Relaxed structures from a DFT study of a Si dangling bond (backed by three Si, a centre of the Pb family) near the interface of HfO2/SiO2 on Si(110)

They can include metastable forms and reference structures, such as a clean host or a free molecule. Learned potentials proposed many of the starting structures, and made any amorphous part.

A periodic cell (H3Hf34O130Si122, charge -1), relaxed in r2SCAN:
289
Lattice="10.8885 0 0 0 11.549 0 -0.6497 0.8591 35.8661" pbc="T T T"
Si 2.329 5.758 0.197
Si 0.9 3.914 0.287
Si 6.769 3.959 0.331
Si 8.033 5.997 0.259
Si 1.197 7.876 0.329
Si 6.708 7.964 0.271
Si 2.535 9.861 0.27
Si 7.89 10.03 0.334
Si 2.508 2.23 0.449
Si 6.498 0.383 0.526
Si 8.116 2.05 0.511
Si 1.242 0.246 0.561
Si 3.911 5.952 2.053
Si 5.3 7.893 2.188
Si 3.901 9.799 2.224
Si 3.908 2.183 2.331
Si 10.766 4.047 2.35
Si 5.348 4.063 2.256
Si 9.364 5.949 2.251
Si 10.716 7.912 2.272
Si 9.33 9.855 2.26
Si 5.175 0.219 2.4
Si 10.758 0.179 2.44
Si 9.452 2.126 2.412
Si 2.591 5.974 4.096
Si 6.645 0.187 4.235
Si 7.994 2.119 4.247
Si 2.547 2.167 4.247
Si 6.663 4.068 4.21
Si 8.021 5.986 4.185
Si 1.191 7.886 4.195
Si 6.628 7.885 4.154
Si 2.566 9.795 4.19
Si 7.996 9.807 4.204
Si 1.25 0.192 4.29
Si 1.193 4.085 4.275
Si 5.282 0.201 6.142
Si 3.934 2.137 6.141
Si 5.288 4.064 6.122
Si 3.911 5.978 6.08
Si 9.364 5.982 6.126
Si 5.284 7.888 6.089
Si 10.745 7.891 6.141
Si 3.938 9.812 6.12
Si 9.366 9.811 6.136
Si 10.729 0.196 6.151
Si 9.372 2.132 6.172
Si 10.733 4.066 6.207
Si 1.231 0.196 8.026
Si 7.995 5.985 8.036
Si 6.612 7.89 8.025
Si 6.634 0.206 8.065
Si 2.578 2.135 8.066
Si 8.004 2.133 8.101
Si 1.21 4.053 8.136
Si 6.639 4.054 8.055
Si 2.584 5.965 8.061
Si 1.231 7.903 8.059
Si 2.589 9.823 8.063
Si 7.98 9.81 8.059
Si 9.414 5.999 9.909
Si 10.701 11.732 9.868
Si 3.896 2.141 10.021
Si 9.407 2.128 10.014
Si 5.314 4.031 10.005
Si 3.919 5.935 10.031
Si -0.135 7.921 9.97
Si 5.253 7.888 9.954
Si 3.914 9.83 10.034
Si 9.353 9.819 9.976
Si 5.274 11.757 9.986
Si -0.156 4.076 10.072
Si 6.856 4.025 11.816
Si 8.094 6 11.809
Si 6.704 7.88 11.788
Si 1.122 11.738 11.756
Si 2.37 2.175 11.854
Si 1.245 7.874 11.883
Si 8.036 9.827 11.946
Si 6.673 11.776 11.869
Si 8.117 2.063 11.989
Si 2.549 5.946 11.991
Si 2.524 9.85 11.977
Si 1.03 4.076 12.133
Si 5.372 4.101 13.542
Si 5.154 0.444 13.623
Si 3.827 2.345 13.608
Si 5.383 8.009 13.686
Si -0.126 11.715 13.711
Si 4.067 6.01 13.809
Si 9.288 6.003 13.816
Si -0.068 7.791 13.795
Si 9.491 9.693 13.848
Si 4.098 9.929 13.756
Si 9.229 1.903 14.123
Si 10.453 3.997 14.162
O 1.242 11.848 14.688
H 5.852 0.715 14.884
H 8.298 6.221 14.911
O 6.356 8.334 14.976
O 3.279 2.783 15.143
O 5.628 3.955 15.219
O 0.844 7.819 15.205
O 3.499 5.481 15.306
O 8.759 9.343 15.3
O 8.244 1.483 15.415
O 3.855 9.719 15.39
O 0.263 4.236 15.676
Si 4.099 4.035 15.853
Si 7.277 9.232 15.942
O 6.843 10.791 16.128
Si 1.249 11.543 16.261
O 0.421 10.162 16.43
Si 7.612 0.59 16.634
Si 0.923 8.63 16.59
Si 3.445 9.923 16.916
O 0.499 1.167 17.019
O 2.692 11.362 16.96
Si -0.126 4.511 17.208
O 2.418 8.69 17.217
O 4.04 3.928 17.448
O 9.409 5.401 17.366
O 7.194 8.496 17.366
O 6.528 1.421 17.538
O -0.048 8.015 17.7
O 8.784 11.659 17.655
O 1.066 5.261 18.018
O 10.411 3.182 18.057
O 4.534 9.935 18.118
Si 0.472 1.94 18.413
Si 8.643 5.767 18.719
O 7.051 5.891 18.653
O 1.932 2.325 19.021
Si 6.51 1.809 19.12
O 8.981 7.341 19.183
Hf 6.851 7.946 19.193
Si 10.482 8.01 19.254
O 7.308 3.173 19.355
Hf 3.65 3.724 19.36
Hf 9.119 11.142 19.508
Si 1.252 5.553 19.624
O -0.111 1.022 19.654
O 4.771 7.914 19.677
Si 4.226 9.492 19.669
O 5.001 2.066 19.762
O 2.838 5.59 19.863
O 7.713 9.631 19.898
O 7.256 0.621 19.987
O 0.585 6.991 20.016
O 10.381 9.453 19.982
O 8.999 4.996 20.101
O 2.729 9.813 20.136
O 0.58 4.372 20.497
O 5.022 4.789 20.511
Hf 6.997 4.561 20.737
O 5.227 10.13 20.766
O 6.701 6.729 21.025
Hf 1.61 1.481 21.085
O 2.995 2.971 21.154
Hf 4.485 6.647 21.43
O 9.035 11.304 21.547
Hf 6.91 10.776 21.625
O 3.175 12.043 21.796
Hf 10.095 4.673 21.937
Hf 4.586 2.119 22.001
O 3.084 7.975 22.024
O 0.723 11.212 22.002
O 6.389 3.07 22.069
O 9.544 7.454 22.102
Hf 2.488 10.009 22.149
Hf 9.993 9.444 22.244
O 8.072 5.034 22.543
O 7.797 9.222 22.614
O 5.652 12.019 22.639
O 9.447 2.887 22.694
O 1.016 2.176 22.841
O 3.398 5.585 22.811
Hf 7.731 7.135 22.825
O 0.519 5.558 23.006
O 0.945 8.793 22.956
O 5.603 7.418 23.113
Hf 10.138 0.891 23.242
Hf 1.781 6.991 23.466
O 3.752 2.901 23.741
Hf 7.578 2.924 23.759
O 3.78 10.032 23.768
O 8.229 0.989 23.893
O 9.796 10.504 23.904
O 5.972 4.696 24.455
Hf 4.007 4.847 24.554
Hf 4.877 8.506 24.637
O 6.285 10.139 24.632
Hf 4.967 11.691 24.595
O 6.045 1.889 24.797
Hf 1.904 2.305 24.764
O 8.333 6.736 24.761
O 3.331 7.139 24.841
O 0.183 1.16 25.021
O 3.126 0.777 25.273
O 2.071 4.288 25.285
O 0.686 6.818 25.368
Hf 8.274 10.547 25.416
O 7.953 3.533 25.656
Hf 7.145 5.461 26.027
O 5.86 7.097 26.008
O 9.705 9.219 26.004
Hf 9.797 7.341 26.132
O 8.873 12.037 26.49
O 4.51 9.255 26.615
Hf 6.431 2.36 26.748
O 3.881 5.43 26.662
O 5.275 11.825 26.651
Hf 1.736 5.686 26.827
O 1.591 2.057 26.903
O 7.365 9.836 27.074
Hf -0.107 12.078 27.062
O 4.387 2.584 27.183
O 8.571 6.15 27.34
Hf 3.251 0.807 27.434
O 6.218 4.294 27.41
O 1.738 10.849 27.393
Hf 4.457 7.352 27.477
O 0.133 4.67 27.577
O 2.446 7.561 27.617
Hf 5.732 10.215 27.944
O -0.118 7.413 27.987
Hf 1.114 9.049 28.28
Hf 4.388 4.188 28.44
O 6.794 1.694 28.537
O -0.442 1.762 28.496
O 2.449 4.561 28.49
O 10.371 10.456 28.464
Hf 1.024 3.05 28.733
O 5.367 8.506 28.95
Hf 9.757 5.679 29
O 4.887 6.068 29.042
O 4.297 11.451 29.029
O 2.628 1.838 29.276
O 8.008 11.317 29.615
O 8.235 4.635 29.743
Si 9.466 10.638 29.81
Si 7.295 1.181 29.973
O 0.174 4.357 30.138
O 1.718 8.967 30.087
O 4.678 3.302 30.32
O 9.117 9.165 30.267
Hf 4.099 1.15 30.622
O 8.337 2.203 30.635
O 9.733 6.768 30.643
Hf 5.343 7.214 30.663
O 6.026 0.918 30.929
O -0.518 11.459 30.859
Si 8.16 3.751 31.09
O 7.208 7.512 31.079
Si 8.764 7.918 31.211
O 3.984 8.419 31.366
Si 2.387 8.473 31.505
O 0.398 2.303 31.586
Si 0.042 3.894 31.713
Si 5.174 4.041 31.736
O 4.808 5.589 31.723
O 6.774 3.9 31.895
O 1.824 7.009 31.888
Si -0.246 0.886 32.107
O 9.382 4.088 32.119
O 3.289 11.746 32.12
O 1.115 4.643 32.647
O 9.009 8.409 32.729
O 1.975 9.491 32.676
O 4.403 3.078 32.811
O 9.269 1.107 32.919
Si 2.265 11.011 33.146
O 0.854 11.782 33.069
Si 1.282 6.187 33.175
O -0.209 6.646 33.551
Si 9.587 7.705 34.055
Si 8.96 1.127 34.504
Si 4.33 3.058 34.456
O 2.251 6.425 34.465
O 2.73 10.944 34.701
O 8.393 6.932 34.822
O 8.146 2.471 34.913
O 2.79 3.096 34.921
O 5.123 4.406 34.921
H 5.152 8.797 34.947
O 8.156 11.31 34.877
O 5.017 1.69 35.005
O -0.601 8.825 34.985
O -0.507 1.183 35.219

A periodic cell (H3Hf34O130Si122, net moment 1 μB), relaxed in r2SCAN:
289
Lattice="10.8885 0 0 0 11.549 0 -0.6497 0.8591 35.8661" pbc="T T T"
Si 2.424 5.882 0.171
Si 2.542 9.876 0.249
Si 6.745 3.963 0.333
Si 7.997 6.004 0.267
Si 1.179 7.919 0.319
Si 6.693 7.982 0.256
Si 7.889 10.039 0.328
Si 2.564 2.142 0.435
Si 6.486 0.38 0.517
Si 8.091 2.052 0.501
Si 1.216 0.232 0.55
Si 1.169 3.988 0.594
Si 3.934 5.981 2.082
Si 5.308 7.925 2.19
Si 3.881 9.811 2.225
Si 5.343 4.074 2.261
Si 9.318 5.994 2.261
Si 10.715 7.925 2.278
Si 9.319 9.861 2.259
Si 5.173 0.217 2.398
Si 10.755 0.18 2.444
Si 9.423 2.106 2.402
Si 3.914 2.189 2.354
Si 10.672 4.068 2.42
Si 2.58 5.995 4.104
Si 6.634 0.198 4.241
Si 6.65 4.08 4.219
Si 8 6.005 4.206
Si 1.179 7.902 4.206
Si 6.616 7.907 4.166
Si 2.558 9.805 4.197
Si 7.992 9.821 4.209
Si 1.236 0.197 4.3
Si 7.98 2.131 4.253
Si 2.529 2.171 4.252
Si 1.19 4.1 4.293
Si 5.271 0.212 6.148
Si 3.922 2.149 6.146
Si 5.277 4.074 6.13
Si 3.903 5.989 6.089
Si 9.351 5.998 6.14
Si 5.271 7.902 6.097
Si 3.926 9.825 6.127
Si 9.354 9.823 6.145
Si 10.717 0.205 6.16
Si 9.36 2.141 6.177
Si 10.717 4.079 6.218
Si 10.733 7.904 6.151
Si 1.22 0.206 8.033
Si 7.981 5.996 8.047
Si 6.601 7.901 8.032
Si 6.622 0.217 8.071
Si 2.568 2.143 8.073
Si 7.993 2.143 8.106
Si 1.203 4.062 8.142
Si 6.629 4.064 8.061
Si 2.573 5.976 8.068
Si 1.221 7.914 8.066
Si 2.578 9.834 8.07
Si 7.967 9.821 8.066
Si 9.405 6.008 9.915
Si 10.689 11.741 9.872
Si 3.887 2.15 10.026
Si 9.396 2.135 10.018
Si 5.304 4.04 10.011
Si 3.91 5.943 10.036
Si -0.146 7.931 9.975
Si 5.242 7.897 9.959
Si 3.905 9.839 10.04
Si 9.341 9.828 9.981
Si 5.264 11.766 9.992
Si -0.169 4.085 10.075
Si 6.848 4.032 11.818
Si 8.085 6.007 11.813
Si 6.696 7.887 11.788
Si 1.114 11.744 11.757
Si 2.358 2.181 11.854
Si 1.237 7.881 11.884
Si 6.664 11.783 11.874
Si 8.108 2.069 11.992
Si 2.539 5.953 11.994
Si 8.027 9.833 11.952
Si 2.515 9.857 11.98
Si 1.02 4.083 12.134
Si 5.361 4.107 13.54
Si 5.143 0.451 13.627
Si 3.818 2.352 13.606
Si 5.376 8.015 13.687
Si -0.131 11.721 13.714
Si 4.059 6.017 13.812
Si 9.279 6.009 13.822
Si -0.074 7.795 13.798
Si 4.093 9.934 13.76
Si 9.489 9.698 13.852
Si 9.223 1.908 14.127
Si 10.443 4.003 14.167
O 1.241 11.858 14.68
H 5.845 0.727 14.883
H 8.285 6.229 14.911
O 6.357 8.337 14.965
O 3.267 2.791 15.136
O 5.618 3.959 15.211
O 0.846 7.817 15.198
O 3.492 5.486 15.303
O 8.757 9.343 15.298
O 8.236 1.484 15.409
O 3.853 9.714 15.389
O 0.262 4.239 15.67
Si 4.091 4.039 15.854
Si 7.273 9.233 15.942
O 6.838 10.793 16.115
Si 1.25 11.545 16.255
O 0.424 10.161 16.408
Si 7.608 0.588 16.633
Si 0.922 8.63 16.585
Si 3.443 9.922 16.916
O 2.693 11.363 16.95
O 0.497 1.166 17.012
Si -0.122 4.513 17.207
O 2.415 8.69 17.213
O 4.036 3.927 17.444
O 9.412 5.401 17.36
O 7.189 8.494 17.36
O 6.524 1.418 17.533
O 8.783 11.654 17.645
O -0.056 8.02 17.689
O 10.415 3.181 18.05
O 1.072 5.262 18.01
O 4.533 9.934 18.114
Si 0.473 1.937 18.409
O 7.053 5.887 18.644
Si 8.644 5.763 18.714
O 1.934 2.319 19.016
Si 6.51 1.806 19.116
O 8.982 7.337 19.177
Hf 6.851 7.94 19.19
Si 10.481 8.01 19.246
O 7.309 3.169 19.347
Hf 3.648 3.721 19.36
Hf 9.119 11.141 19.503
O -0.112 1.018 19.647
Si 1.257 5.556 19.617
O 4.772 7.909 19.67
Si 4.226 9.487 19.666
O 5.001 2.062 19.757
O 2.843 5.591 19.858
O 7.713 9.628 19.89
O 7.256 0.616 19.979
O 0.591 6.996 20.003
O 10.381 9.453 19.974
O 9.001 4.991 20.095
O 2.729 9.806 20.131
O 0.584 4.376 20.488
O 5.025 4.781 20.509
Hf 7.001 4.554 20.733
O 5.227 10.124 20.763
O 6.703 6.723 21.018
Hf 1.612 1.471 21.078
O 2.995 2.965 21.15
Hf 4.487 6.64 21.421
O 9.036 11.3 21.542
Hf 6.913 10.768 21.617
O 3.179 12.035 21.792
Hf 10.099 4.666 21.932
Hf 4.591 2.111 21.989
O 3.088 7.968 22.022
O 0.725 11.205 21.996
O 6.393 3.062 22.064
O 9.549 7.447 22.093
Hf 2.49 10.002 22.144
Hf 9.996 9.436 22.235
O 8.078 5.028 22.539
O 7.798 9.213 22.604
O 5.659 12.014 22.634
O 9.449 2.876 22.686
O 1.017 2.168 22.834
O 3.401 5.578 22.803
Hf 7.736 7.129 22.817
O 0.521 5.552 23.004
O 0.947 8.787 22.951
O 5.606 7.407 23.108
Hf 10.141 0.883 23.235
Hf 1.784 6.985 23.46
O 3.758 2.893 23.733
Hf 7.583 2.916 23.752
O 3.787 10.025 23.762
O 8.235 0.98 23.896
O 9.795 10.493 23.898
O 5.981 4.69 24.448
Hf 4.014 4.836 24.54
Hf 4.88 8.497 24.626
O 6.291 10.131 24.629
Hf 4.974 11.683 24.583
O 6.051 1.883 24.798
Hf 1.908 2.297 24.75
O 8.338 6.742 24.758
O 3.332 7.129 24.84
O 0.187 1.149 25.017
O 3.131 0.77 25.263
O 2.079 4.28 25.277
O 0.686 6.815 25.367
Hf 8.281 10.544 25.41
O 7.964 3.526 25.649
Hf 7.153 5.453 26.015
O 5.866 7.089 26.004
O 9.727 9.23 26.013
Hf 9.8 7.348 26.126
O 8.87 12.035 26.493
O 4.514 9.243 26.608
O 5.276 11.812 26.643
Hf 6.451 2.348 26.743
O 3.891 5.42 26.654
Hf 1.747 5.681 26.811
O 1.599 2.049 26.891
O 7.374 9.823 27.07
Hf -0.107 12.068 27.055
O 4.402 2.569 27.182
O 8.579 6.145 27.334
Hf 3.257 0.797 27.416
O 6.232 4.282 27.403
O 1.739 10.84 27.385
Hf 4.462 7.344 27.468
O 0.142 4.663 27.567
O 2.45 7.552 27.615
Hf 5.737 10.207 27.928
O -0.119 7.409 27.989
Hf 1.118 9.042 28.269
Hf 4.397 4.182 28.418
O 6.806 1.659 28.53
O -0.429 1.752 28.494
O 2.458 4.56 28.48
O -0.511 10.447 28.471
Hf 1.038 3.043 28.706
Hf 9.771 5.668 28.976
O 4.906 6.059 29.033
O 5.36 8.505 28.951
O 4.299 11.439 29.022
O 2.637 1.835 29.266
O 8.022 11.294 29.641
O 8.253 4.619 29.729
Si 9.485 10.627 29.822
Si 7.305 1.163 29.971
O 0.197 4.342 30.135
O 1.715 8.97 30.086
O 4.691 3.293 30.305
O 9.164 9.157 30.309
Hf 4.106 1.142 30.597
O 8.345 2.189 30.633
O 9.745 6.735 30.644
Hf 5.351 7.212 30.645
O 6.031 0.913 30.928
O -0.496 11.457 30.866
Si 8.174 3.74 31.076
O 7.218 7.513 31.074
Si 8.781 7.887 31.205
O 3.967 8.376 31.377
Si 2.373 8.475 31.5
O 0.42 2.297 31.616
Si 0.055 3.885 31.703
Si 5.191 4.039 31.709
O 4.816 5.584 31.713
O 6.789 3.898 31.885
O 1.754 7.033 31.907
Si -0.237 0.883 32.111
O 9.394 4.078 32.113
O 3.28 11.764 32.115
O 1.114 4.635 32.667
O 9.037 8.328 32.741
O 1.985 9.496 32.681
O 4.419 3.083 32.798
O 9.269 1.11 32.914
Si 2.268 11.02 33.135
O 0.844 11.774 33.1
Si 1.282 6.176 33.185
O -0.192 6.566 33.704
Si 9.586 7.661 34.084
Si 4.341 3.053 34.428
Si 8.947 1.151 34.488
O 2.287 6.423 34.459
O 2.744 10.954 34.696
O 8.133 2.497 34.904
O 2.793 3.068 34.897
O 5.099 4.406 34.931
O 8.398 6.894 34.867
H 5.126 8.818 34.942
O 8.16 11.332 34.882
O 5.018 1.687 34.994
O -0.625 8.82 34.991
O -0.525 1.245 35.22

A periodic cell (H3Hf34O130Si122, charge +1), relaxed in r2SCAN:
289
Lattice="10.8885 0 0 0 11.549 0 -0.6497 0.8591 35.8661" pbc="T T T"
Si 2.47 5.933 0.156
Si 6.684 7.991 0.247
Si 2.549 9.886 0.228
Si 6.734 3.969 0.335
Si 7.982 6.009 0.273
Si 1.169 7.944 0.314
Si 7.882 10.045 0.325
Si 2.57 2.108 0.402
Si 1.191 0.217 0.54
Si 6.474 0.39 0.511
Si 8.082 2.06 0.491
Si 1.373 4.032 0.847
Si 3.946 5.996 2.118
Si 5.309 7.951 2.188
Si 3.862 9.824 2.223
Si 5.345 4.085 2.266
Si 9.305 6.025 2.265
Si 10.72 7.935 2.285
Si 9.313 9.87 2.253
Si 5.152 0.229 2.384
Si 9.413 2.093 2.393
Si 3.892 2.223 2.377
Si 10.636 4.077 2.449
Si 10.758 0.182 2.452
Si 2.579 6.013 4.127
Si 6.614 0.219 4.236
Si 6.646 4.09 4.228
Si 7.994 6.016 4.216
Si 1.171 7.916 4.217
Si 6.609 7.92 4.17
Si 2.556 9.813 4.205
Si 7.982 9.834 4.203
Si 1.228 0.198 4.312
Si 7.976 2.142 4.253
Si 2.518 2.171 4.275
Si 1.202 4.111 4.322
Si 5.274 4.083 6.139
Si 3.902 6.001 6.108
Si 5.269 7.913 6.103
Si 3.923 9.835 6.134
Si 9.339 9.838 6.148
Si 5.268 0.22 6.155
Si 10.707 0.213 6.17
Si 9.351 2.148 6.181
Si 3.921 2.159 6.163
Si 10.698 4.091 6.228
Si 9.338 6.013 6.152
Si 10.723 7.916 6.158
Si 1.214 0.213 8.04
Si 6.594 7.911 8.04
Si 6.617 0.226 8.079
Si 2.561 2.15 8.082
Si 7.986 2.152 8.112
Si 1.2 4.071 8.146
Si 6.623 4.073 8.071
Si 2.565 5.987 8.079
Si 7.971 6.006 8.058
Si 1.213 7.927 8.072
Si 2.574 9.843 8.076
Si 7.96 9.83 8.073
Si 9.401 6.017 9.921
Si 10.682 11.748 9.877
Si 9.39 2.143 10.023
Si 3.88 2.159 10.033
Si 5.297 4.048 10.017
Si 3.904 5.952 10.045
Si -0.152 7.94 9.981
Si 5.234 7.907 9.963
Si 3.899 9.848 10.047
Si 9.335 9.837 9.988
Si 5.257 11.775 9.998
Si -0.176 4.093 10.078
Si 6.844 4.04 11.82
Si 8.079 6.015 11.819
Si 6.692 7.895 11.788
Si 1.108 11.752 11.76
Si 2.349 2.189 11.856
Si 1.233 7.889 11.887
Si 6.658 11.79 11.879
Si 8.102 2.077 11.996
Si 2.531 5.96 12
Si 8.022 9.841 11.958
Si 2.509 9.866 11.986
Si 1.013 4.091 12.138
Si 5.353 4.115 13.539
Si 5.136 0.46 13.631
Si 3.81 2.36 13.607
Si 5.371 8.022 13.687
Si -0.134 11.73 13.718
Si 4.055 6.025 13.816
Si 9.272 6.017 13.828
Si -0.078 7.799 13.802
Si 4.091 9.941 13.765
Si 9.489 9.705 13.859
Si 9.218 1.914 14.133
Si 10.434 4.011 14.174
O 1.242 11.87 14.673
H 5.842 0.744 14.883
H 8.273 6.239 14.911
O 6.363 8.342 14.953
O 3.259 2.802 15.13
O 5.611 3.963 15.206
O 0.849 7.815 15.192
O 3.489 5.493 15.303
O 8.756 9.345 15.297
O 8.228 1.489 15.404
O 3.854 9.71 15.388
O 0.263 4.245 15.665
Si 4.086 4.045 15.857
Si 7.27 9.237 15.942
O 6.835 10.797 16.099
Si 1.252 11.549 16.249
O 0.429 10.162 16.384
Si 7.605 0.588 16.632
Si 0.922 8.632 16.581
Si 3.443 9.923 16.918
O 2.696 11.366 16.939
O 0.495 1.166 17.006
Si -0.119 4.516 17.207
O 2.414 8.692 17.21
O 4.034 3.928 17.443
O 9.415 5.402 17.353
O 7.182 8.494 17.354
O 6.519 1.417 17.527
O 8.783 11.651 17.635
O -0.063 8.027 17.679
O 10.418 3.181 18.043
O 1.077 5.266 18.003
O 4.533 9.936 18.112
Si 0.473 1.936 18.405
O 7.054 5.886 18.634
Si 8.644 5.761 18.709
O 1.935 2.315 19.011
Si 6.508 1.804 19.113
O 8.982 7.335 19.17
Hf 6.851 7.936 19.188
Si 10.479 8.011 19.238
O 7.308 3.166 19.339
Hf 3.646 3.72 19.363
Hf 9.117 11.14 19.498
O -0.113 1.016 19.64
Si 1.261 5.562 19.612
O 4.772 7.906 19.663
Si 4.226 9.483 19.664
O 4.999 2.059 19.753
O 2.847 5.593 19.855
O 7.712 9.626 19.881
O 7.254 0.613 19.972
O 0.596 7.002 19.991
O 10.379 9.454 19.966
O 9.001 4.987 20.088
O 2.728 9.802 20.126
O 0.586 4.381 20.48
O 5.026 4.774 20.506
Hf 7.003 4.549 20.729
O 5.226 10.119 20.762
O 6.704 6.718 21.011
Hf 1.614 1.462 21.074
O 2.994 2.96 21.147
Hf 4.488 6.636 21.414
O 9.036 11.297 21.536
Hf 6.914 10.762 21.611
O 3.181 12.03 21.789
Hf 10.102 4.66 21.926
Hf 4.594 2.105 21.982
O 3.09 7.964 22.019
O 0.726 11.2 21.991
O 6.397 3.055 22.058
O 9.552 7.442 22.084
Hf 2.492 9.996 22.141
Hf 9.998 9.43 22.227
O 8.081 5.023 22.534
O 7.799 9.206 22.593
O 5.664 12.011 22.629
O 9.45 2.868 22.678
O 1.018 2.162 22.829
O 3.402 5.572 22.797
Hf 7.74 7.125 22.808
O 0.949 8.781 22.946
O 0.522 5.547 23.001
O 5.608 7.398 23.102
Hf 10.142 0.876 23.23
Hf 1.786 6.979 23.453
O 3.761 2.886 23.727
Hf 7.587 2.908 23.745
O 3.792 10.018 23.758
O 8.24 0.972 23.899
O 9.793 10.483 23.891
O 5.986 4.685 24.44
Hf 4.019 4.828 24.529
Hf 4.883 8.488 24.617
O 6.296 10.123 24.625
Hf 4.981 11.675 24.574
Hf 1.911 2.289 24.739
O 6.055 1.878 24.796
O 8.341 6.749 24.753
O 3.333 7.121 24.838
O 0.191 1.137 25.013
O 3.137 0.762 25.256
O 2.085 4.272 25.272
O 0.687 6.813 25.364
Hf 8.287 10.54 25.404
O 7.971 3.52 25.642
Hf 7.159 5.448 26.002
O 5.87 7.081 26
O 9.749 9.241 26.02
Hf 9.802 7.356 26.118
O 8.868 12.03 26.496
O 3.898 5.414 26.648
O 4.519 9.234 26.604
O 5.282 11.801 26.637
Hf 6.465 2.34 26.736
Hf 1.753 5.678 26.798
O 1.605 2.038 26.881
Hf -0.106 12.053 27.048
O 7.384 9.804 27.064
O 4.411 2.556 27.18
O 8.585 6.142 27.326
Hf 3.263 0.785 27.401
O 6.24 4.274 27.394
O 1.742 10.829 27.383
Hf 4.469 7.337 27.462
O 0.147 4.652 27.556
O 2.456 7.545 27.615
Hf 5.746 10.199 27.914
O -0.114 7.4 27.985
Hf 1.123 9.032 28.264
Hf 4.402 4.177 28.399
O 6.812 1.645 28.528
O -0.417 1.736 28.494
O 2.462 4.557 28.472
O -0.506 10.433 28.478
Hf 1.048 3.034 28.682
Hf 9.778 5.655 28.951
O 4.919 6.052 29.029
O 5.359 8.503 28.954
O 4.303 11.427 29.015
O 2.643 1.829 29.257
O 8.263 4.605 29.716
O 8.03 11.281 29.651
Si 9.492 10.613 29.826
Si 7.31 1.152 29.968
O 0.211 4.324 30.129
O 1.705 8.958 30.093
O 4.697 3.285 30.294
O 9.173 9.149 30.334
Hf 4.112 1.135 30.573
O 8.352 2.177 30.633
O 9.754 6.712 30.632
Hf 5.356 7.21 30.632
O 6.036 0.909 30.928
O -0.486 11.442 30.874
Si 8.181 3.732 31.062
O 7.224 7.503 31.088
Si 8.791 7.859 31.196
O 3.951 8.34 31.388
Si 2.361 8.469 31.503
O 0.429 2.285 31.636
Si 0.06 3.871 31.689
Si 5.201 4.039 31.685
O 4.82 5.58 31.708
O 6.797 3.895 31.877
O 1.707 7.047 31.944
Si -0.233 0.873 32.111
O 9.4 4.07 32.108
O 3.273 11.78 32.111
O 1.113 4.618 32.675
O 9.077 8.263 32.742
O 1.995 9.498 32.689
O 4.428 3.093 32.79
O 9.266 1.104 32.911
Si 2.268 11.027 33.121
O 0.834 11.766 33.124
Si 1.277 6.151 33.198
O -0.177 6.497 33.819
Si 9.592 7.619 34.098
Si 4.351 3.062 34.407
Si 8.929 1.162 34.472
O 2.303 6.388 34.474
O 2.756 10.967 34.691
O 8.118 2.511 34.894
O 2.798 3.073 34.888
O 5.089 4.415 34.938
O 8.394 6.875 34.889
H 5.114 8.82 34.935
O 8.144 11.345 34.881
O 5.015 1.695 34.989
O -0.63 8.799 34.995
O -0.552 1.268 35.229
